Relaxed structures from a DFT study of CH3O adsorbed on Si-terminated NbSi2(10-12)

They can include metastable forms and reference structures, such as a clean host or a free molecule. Learned potentials proposed many of the starting structures, and made any amorphous part.

A slab (CH3Nb27OSi60), relaxed in rev-vdW-DF2 with the first 45 atoms held:
92
Lattice="14.3393 0 0 -4.658 10.7008 0 0 0 25" pbc="T T F"
Si 10.837 1.617 6
Si 6.56 2.243 6.037
Si -0.275 5.184 6
Si 9.787 5.81 6.037
Si 2.952 8.751 6
Si -1.325 9.377 6.037
Si 13.782 0.504 6.487
Si 2.67 4.071 6.487
Si 5.897 7.638 6.487
Nb 8.364 0.541 6.881
Si 4.105 1.081 6.863
Nb 11.592 4.108 6.881
Si 7.332 4.648 6.863
Nb 0.479 7.674 6.881
Si 10.559 8.215 6.863
Nb 0.284 2.986 7.313
Nb 3.511 6.553 7.313
Nb 6.738 10.12 7.313
Nb 1.702 0.082 7.744
Nb 4.929 3.648 7.744
Nb 8.156 7.215 7.744
Si 9.119 3.031 7.763
Si -1.993 6.598 7.763
Si 1.234 10.165 7.763
Si 12.238 1.901 8.138
Si 1.126 5.468 8.138
Si 4.353 9.035 8.138
Si 6.803 2.023 8.588
Si 2.526 2.649 8.626
Si 10.03 5.59 8.588
Si 5.753 6.216 8.626
Si -1.082 9.157 8.588
Si 8.981 9.783 8.626
Si 9.748 0.911 9.076
Si -1.364 4.478 9.076
Si 1.863 8.045 9.076
Nb 4.331 0.947 9.47
Si 0.071 1.487 9.451
Nb 7.558 4.514 9.47
Si 3.298 5.054 9.451
Nb 10.785 8.081 9.47
Si 6.525 8.621 9.451
Nb 10.589 3.393 9.901
Nb -0.523 6.96 9.901
Nb 2.704 10.526 9.901
Nb 12.003 0.492 10.308
Si 5.08 3.428 10.318
Nb 0.891 4.058 10.313
Si 8.312 6.99 10.318
Nb 4.12 7.63 10.319
Si -2.807 10.554 10.32
Si 8.213 2.31 10.714
Si 11.444 5.872 10.713
Si 0.333 9.424 10.708
Si 2.735 2.437 11.232
Si 12.836 3.062 11.18
Si 1.726 6.634 11.194
Si 4.952 10.2 11.166
Si 5.954 6.002 11.253
Si 9.182 9.563 11.252
Si 5.716 1.329 11.708
Si 8.932 4.894 11.702
Si -2.184 8.46 11.716
Nb 0.313 1.376 12.034
Nb 3.538 4.946 12.034
Nb 6.769 8.515 12.031
Si 10.436 1.895 12.187
Si -0.658 5.45 12.21
Si 2.576 9.028 12.189
Nb 3.329 0.222 12.414
Nb 6.573 3.778 12.399
Nb 9.803 7.335 12.407
Si 12.265 0.223 12.941
Nb 7.97 0.876 12.901
Nb 11.182 4.433 12.858
Nb 0.072 7.976 12.855
Si 1.173 3.751 12.956
Si 4.408 7.341 12.957
Si 4.153 2.66 13.216
Si 7.432 6.198 13.207
Si -3.688 9.769 13.21
Si 4.979 9.743 13.548
Si 0.908 10.316 13.545
Si 12.803 2.586 13.575
Si 8.898 3.321 13.606
Si 1.63 6.083 13.582
Si -2.206 6.844 13.596
O 6.612 0.456 14.637
C 6.918 0.088 15.998
H 2.764 9.811 16.021
H 7.583 0.861 16.404
H 5.982 0.049 16.574

A slab (CH3Nb27OSi60), relaxed in rev-vdW-DF2 with the first 45 atoms held:
92
Lattice="14.3393 0 0 -4.658 10.7008 0 0 0 25" pbc="T T F"
Si 10.837 1.617 6
Si 6.56 2.243 6.037
Si -0.275 5.184 6
Si 9.787 5.81 6.037
Si 2.952 8.751 6
Si -1.325 9.377 6.037
Si 13.782 0.504 6.487
Si 2.67 4.071 6.487
Si 5.897 7.638 6.487
Nb 8.364 0.541 6.881
Si 4.105 1.081 6.863
Nb 11.592 4.108 6.881
Si 7.332 4.648 6.863
Nb 0.479 7.674 6.881
Si 10.559 8.215 6.863
Nb 0.284 2.986 7.313
Nb 3.511 6.553 7.313
Nb 6.738 10.12 7.313
Nb 1.702 0.082 7.744
Nb 4.929 3.648 7.744
Nb 8.156 7.215 7.744
Si 9.119 3.031 7.763
Si -1.993 6.598 7.763
Si 1.234 10.165 7.763
Si 12.238 1.901 8.138
Si 1.126 5.468 8.138
Si 4.353 9.035 8.138
Si 6.803 2.023 8.588
Si 2.526 2.649 8.626
Si 10.03 5.59 8.588
Si 5.753 6.216 8.626
Si -1.082 9.157 8.588
Si 8.981 9.783 8.626
Si 9.748 0.911 9.076
Si -1.364 4.478 9.076
Si 1.863 8.045 9.076
Nb 4.331 0.947 9.47
Si 0.071 1.487 9.451
Nb 7.558 4.514 9.47
Si 3.298 5.054 9.451
Nb 10.785 8.081 9.47
Si 6.525 8.621 9.451
Nb 10.589 3.393 9.901
Nb -0.523 6.96 9.901
Nb 2.704 10.526 9.901
Nb 12.003 0.491 10.308
Si 5.08 3.428 10.318
Nb 0.891 4.058 10.313
Si 8.312 6.99 10.318
Nb 4.12 7.63 10.319
Si -2.807 10.554 10.32
Si 8.213 2.31 10.714
Si 11.444 5.872 10.713
Si 0.333 9.424 10.708
Si 2.735 2.437 11.232
Si 12.836 3.062 11.18
Si 1.726 6.634 11.194
Si 4.952 10.2 11.165
Si 5.954 6.002 11.253
Si 9.182 9.563 11.252
Si 5.716 1.33 11.708
Si 8.932 4.894 11.702
Si -2.184 8.46 11.716
Nb 0.313 1.376 12.034
Nb 3.538 4.946 12.034
Nb 6.769 8.515 12.031
Si 10.436 1.896 12.187
Si -0.658 5.45 12.21
Si 2.577 9.029 12.189
Nb 3.329 0.222 12.414
Nb 6.573 3.778 12.399
Nb 9.803 7.335 12.407
Si 12.264 0.223 12.941
Nb 7.97 0.876 12.901
Nb 11.182 4.433 12.858
Nb 0.072 7.977 12.856
Si 1.173 3.751 12.956
Si 4.408 7.341 12.957
Si 4.153 2.66 13.216
Si 7.432 6.198 13.207
Si -3.688 9.769 13.21
Si 4.979 9.744 13.548
Si 0.909 10.316 13.545
Si 12.803 2.585 13.575
Si 8.898 3.322 13.606
Si 1.63 6.083 13.582
Si -2.206 6.844 13.596
O 6.612 0.457 14.637
C 6.919 0.085 15.997
H 2.767 9.809 16.016
H 7.582 0.857 16.406
H 5.983 0.041 16.573

A slab (CH3Nb27OSi60), relaxed in rev-vdW-DF2 with the first 45 atoms held:
92
Lattice="14.3393 0 0 -4.658 10.7008 0 0 0 25" pbc="T T F"
Si 10.837 1.617 6
Si 6.56 2.243 6.037
Si -0.275 5.184 6
Si 9.787 5.81 6.037
Si 2.952 8.751 6
Si -1.325 9.377 6.037
Si 13.782 0.504 6.487
Si 2.67 4.071 6.487
Si 5.897 7.638 6.487
Nb 8.364 0.541 6.881
Si 4.105 1.081 6.863
Nb 11.592 4.108 6.881
Si 7.332 4.648 6.863
Nb 0.479 7.674 6.881
Si 10.559 8.215 6.863
Nb 0.284 2.986 7.313
Nb 3.511 6.553 7.313
Nb 6.738 10.12 7.313
Nb 1.702 0.082 7.744
Nb 4.929 3.648 7.744
Nb 8.156 7.215 7.744
Si 9.119 3.031 7.763
Si -1.993 6.598 7.763
Si 1.234 10.165 7.763
Si 12.238 1.901 8.138
Si 1.126 5.468 8.138
Si 4.353 9.035 8.138
Si 6.803 2.023 8.588
Si 2.526 2.649 8.626
Si 10.03 5.59 8.588
Si 5.753 6.216 8.626
Si -1.082 9.157 8.588
Si 8.981 9.783 8.626
Si 9.748 0.911 9.076
Si -1.364 4.478 9.076
Si 1.863 8.045 9.076
Nb 4.331 0.947 9.47
Si 0.071 1.487 9.451
Nb 7.558 4.514 9.47
Si 3.298 5.054 9.451
Nb 10.785 8.081 9.47
Si 6.525 8.621 9.451
Nb 10.589 3.393 9.901
Nb -0.523 6.96 9.901
Nb 2.704 10.526 9.901
Nb 12.01 0.492 10.334
Si 5.087 3.429 10.317
Nb 0.894 4.057 10.307
Si 8.301 6.995 10.314
Nb 4.118 7.627 10.302
Si -2.786 10.562 10.35
Si 8.221 2.303 10.707
Si 11.466 5.859 10.7
Si 0.353 9.421 10.691
Si 9.278 9.573 11.139
Si 2.767 2.466 11.222
Si 12.852 3.036 11.183
Si 5.95 6.006 11.246
Si 1.719 6.631 11.168
Si 4.948 10.191 11.172
Si 5.704 1.32 11.697
Si 8.938 4.88 11.707
Si -2.176 8.435 11.681
Nb 3.54 4.964 12.04
Nb 0.344 1.343 12.098
Nb 6.783 8.519 12.059
Si 10.413 1.94 12.181
Si -0.659 5.482 12.216
Si 2.57 9.042 12.219
Nb 6.58 3.774 12.393
Nb 9.799 7.285 12.389
Nb 3.337 0.248 12.454
Nb 7.957 0.896 12.867
Si 1.124 3.864 12.931
Nb 11.205 4.443 12.851
Si 4.407 7.424 12.932
Nb 0.067 8.052 12.864
Si 12.188 0.297 13.002
Si 4.266 2.66 13.212
Si 7.407 6.16 13.21
Si 9.262 9.459 13.52
Si 12.844 2.651 13.611
Si 8.916 3.303 13.618
Si 1.763 6.256 13.577
Si -2.186 6.846 13.606
Si 5.037 9.869 13.585
Si 1.023 10.456 13.613
O 1.668 0.513 13.677
C 1.663 0.873 15.067
H 1.929 1.938 15.177
H 0.652 0.704 15.477
H 2.391 0.25 15.607

A slab (CH3Nb27OSi60), relaxed in rev-vdW-DF2 with the first 45 atoms held:
92
Lattice="14.3393 0 0 -4.658 10.7008 0 0 0 25" pbc="T T F"
Si 10.837 1.617 6
Si 6.56 2.243 6.037
Si -0.275 5.184 6
Si 9.787 5.81 6.037
Si 2.952 8.751 6
Si -1.325 9.377 6.037
Si 13.782 0.504 6.487
Si 2.67 4.071 6.487
Si 5.897 7.638 6.487
Nb 8.364 0.541 6.881
Si 4.105 1.081 6.863
Nb 11.592 4.108 6.881
Si 7.332 4.648 6.863
Nb 0.479 7.674 6.881
Si 10.559 8.215 6.863
Nb 0.284 2.986 7.313
Nb 3.511 6.553 7.313
Nb 6.738 10.12 7.313
Nb 1.702 0.082 7.744
Nb 4.929 3.648 7.744
Nb 8.156 7.215 7.744
Si 9.119 3.031 7.763
Si -1.993 6.598 7.763
Si 1.234 10.165 7.763
Si 12.238 1.901 8.138
Si 1.126 5.468 8.138
Si 4.353 9.035 8.138
Si 6.803 2.023 8.588
Si 2.526 2.649 8.626
Si 10.03 5.59 8.588
Si 5.753 6.216 8.626
Si -1.082 9.157 8.588
Si 8.981 9.783 8.626
Si 9.748 0.911 9.076
Si -1.364 4.478 9.076
Si 1.863 8.045 9.076
Nb 4.331 0.947 9.47
Si 0.071 1.487 9.451
Nb 7.558 4.514 9.47
Si 3.298 5.054 9.451
Nb 10.785 8.081 9.47
Si 6.525 8.621 9.451
Nb 10.589 3.393 9.901
Nb -0.523 6.96 9.901
Nb 2.704 10.526 9.901
Nb 12.004 0.492 10.308
Si 5.079 3.427 10.318
Nb 0.891 4.058 10.313
Si 8.312 6.991 10.319
Nb 4.12 7.631 10.317
Si -2.805 10.554 10.321
Si 8.215 2.309 10.712
Si 11.444 5.872 10.713
Si 0.336 9.424 10.71
Si 2.735 2.436 11.232
Si 12.836 3.062 11.179
Si 1.726 6.634 11.194
Si 4.952 10.197 11.167
Si 5.952 6.003 11.255
Si 9.183 9.563 11.253
Si 5.718 1.328 11.698
Si 8.932 4.895 11.701
Si -2.184 8.46 11.714
Nb 0.313 1.377 12.035
Nb 3.538 4.947 12.033
Nb 6.769 8.514 12.03
Si 10.435 1.894 12.188
Si -0.658 5.45 12.211
Si 2.574 9.038 12.204
Nb 3.336 0.222 12.417
Nb 6.575 3.776 12.395
Nb 9.803 7.335 12.408
Si 12.265 0.226 12.94
Nb 7.968 0.883 12.902
Nb 11.181 4.433 12.859
Nb 0.07 7.975 12.854
Si 1.173 3.755 12.956
Si 4.399 7.35 12.957
Si 4.159 2.661 13.211
Si 7.433 6.197 13.206
Si -3.685 9.769 13.21
Si 12.806 2.591 13.576
Si 8.899 3.326 13.608
Si 1.639 6.093 13.582
Si -2.206 6.845 13.597
Si 4.991 9.754 13.556
Si 0.912 10.321 13.556
O 6.657 0.385 14.654
H 5.966 2.043 15.721
C 6.4 1.05 15.908
H 7.362 1.152 16.427
H 5.707 0.439 16.503

A slab (CH3Nb27OSi60), relaxed in rev-vdW-DF2 with the first 45 atoms held:
92
Lattice="14.3393 0 0 -4.658 10.7008 0 0 0 25" pbc="T T F"
Si 10.837 1.617 6
Si 6.56 2.243 6.037
Si -0.275 5.184 6
Si 9.787 5.81 6.037
Si 2.952 8.751 6
Si -1.325 9.377 6.037
Si 13.782 0.504 6.487
Si 2.67 4.071 6.487
Si 5.897 7.638 6.487
Nb 8.364 0.541 6.881
Si 4.105 1.081 6.863
Nb 11.592 4.108 6.881
Si 7.332 4.648 6.863
Nb 0.479 7.674 6.881
Si 10.559 8.215 6.863
Nb 0.284 2.986 7.313
Nb 3.511 6.553 7.313
Nb 6.738 10.12 7.313
Nb 1.702 0.082 7.744
Nb 4.929 3.648 7.744
Nb 8.156 7.215 7.744
Si 9.119 3.031 7.763
Si -1.993 6.598 7.763
Si 1.234 10.165 7.763
Si 12.238 1.901 8.138
Si 1.126 5.468 8.138
Si 4.353 9.035 8.138
Si 6.803 2.023 8.588
Si 2.526 2.649 8.626
Si 10.03 5.59 8.588
Si 5.753 6.216 8.626
Si -1.082 9.157 8.588
Si 8.981 9.783 8.626
Si 9.748 0.911 9.076
Si -1.364 4.478 9.076
Si 1.863 8.045 9.076
Nb 4.331 0.947 9.47
Si 0.071 1.487 9.451
Nb 7.558 4.514 9.47
Si 3.298 5.054 9.451
Nb 10.785 8.081 9.47
Si 6.525 8.621 9.451
Nb 10.589 3.393 9.901
Nb -0.523 6.96 9.901
Nb 2.704 10.526 9.901
Nb 12.005 0.495 10.305
Si 5.092 3.424 10.341
Nb 0.899 4.062 10.345
Si 8.315 6.992 10.319
Nb 4.121 7.625 10.31
Si -2.808 10.556 10.32
Si 8.225 2.301 10.702
Si 11.449 5.872 10.714
Si 0.347 9.433 10.704
Si 2.79 2.421 11.136
Si 12.84 3.066 11.179
Si 5.984 6.018 11.236
Si 1.733 6.628 11.192
Si 9.177 9.567 11.25
Si 4.947 10.196 11.169
Si 5.709 1.308 11.685
Si 8.928 4.892 11.705
Si -2.179 8.45 11.711
Nb 0.309 1.377 12.044
Nb 3.554 4.937 12.045
Nb 6.768 8.523 12.04
Si 10.46 1.902 12.22
Si -0.676 5.491 12.188
Si 2.577 9.039 12.219
Nb 3.363 0.175 12.399
Nb 6.579 3.788 12.431
Nb 9.804 7.339 12.403
Si 12.271 0.266 12.934
Nb 7.955 0.909 12.867
Nb 11.191 4.458 12.872
Si 4.383 7.393 12.933
Nb 0.088 8.014 12.852
Si 1.216 3.768 13.032
Si 7.446 6.204 13.224
Si -3.698 9.751 13.208
Si 3.28 2.494 13.464
Si 12.887 2.675 13.58
Si 8.912 3.314 13.605
Si 1.628 6.127 13.602
Si -2.199 6.865 13.609
Si 4.981 9.807 13.572
Si 1.049 10.412 13.61
O 4.696 3.772 13.729
C 4.766 4.241 15.117
H 5.198 5.249 15.114
H 3.746 4.266 15.534
H 5.398 3.544 15.684
